Relaxed crystal structures

ZnSn3O6 (Ia-3), relaxed in r2SCAN:
{"group": "Ia-3", "cell": {"a": 10.16}, "sites": [["Zn", "8b", 0.25, 0.25, 0.25], ["Sn", "24d", 0.4687, 0, 0.25], ["O", "48e", 0.3896, 0.1519, 0.3816]]}

In3GeO6 (Ia-3), relaxed in r2SCAN:
{"group": "Ia-3", "cell": {"a": 10.012}, "sites": [["Ge", "8b", 0.25, 0.25, 0.25], ["In", "24d", 0.4653, 0, 0.25], ["O", "48e", 0.3773, 0.1673, 0.3774]]}

Ga3GeO6 (Ia-3), relaxed in r2SCAN:
{"group": "Ia-3", "cell": {"a": 9.401}, "sites": [["Ge", "8b", 0.25, 0.25, 0.25], ["Ga", "24d", 0.4673, 0, 0.25], ["O", "48e", 0.3917, 0.1542, 0.3841]]}

In3SbO6 (R-3), relaxed in r2SCAN:
{"group": "R-3", "cell": {"a": 9.291, "c": 11.116}, "sites": [["Sb", "3a", 0, 0, 0], ["Sb", "3b", 0, 0, 0.5], ["In", "18f", 0.0392, 0.2656, 0.2107], ["O", "18f", 0.0213, 0.2227, 0.4005], ["O", "18f", 0.0249, 0.1883, 0.8645]]}

In3SnO6 (Ibca), relaxed in r2SCAN:
{"group": "Ibca", "cell": {"a": 10.222, "b": 10.25, "c": 10.236}, "sites": [["In", "8b", 0.25, 0.25, 0.25], ["Sn", "8c", 0.4683, 0, 0.25], ["In", "8d", 0.25, 0.4691, 0], ["In", "8e", 0, 0.25, 0.469], ["O", "16f", 0.3933, 0.149, 0.3788], ["O", "16f", 0.3837, 0.3917, 0.155], ["O", "16f", 0.1518, 0.3831, 0.3868]]}

In3SnO6 (R-3), relaxed in r2SCAN:
{"group": "R-3", "cell": {"a": 5.476, "c": 65.093}, "sites": [["Sn", "6c", 0, 0, 0.1456], ["Sn", "6c", 0, 0, 0.4486], ["In", "6c", 0, 0, 0.0323], ["In", "6c", 0, 0, 0.081], ["In", "6c", 0, 0, 0.3384], ["In", "6c", 0, 0, 0.4018], ["In", "6c", 0, 0, 0.7096], ["In", "6c", 0, 0, 0.7773], ["O", "18f", 0.3703, 0.3347, 0.0188], ["O", "18f", 0.2947, 0.0021, 0.0563], ["O", "18f", 0.0338, 0.6549, 0.0934], ["O", "18f", 1.0011, 0.3335, 0.1287]]}
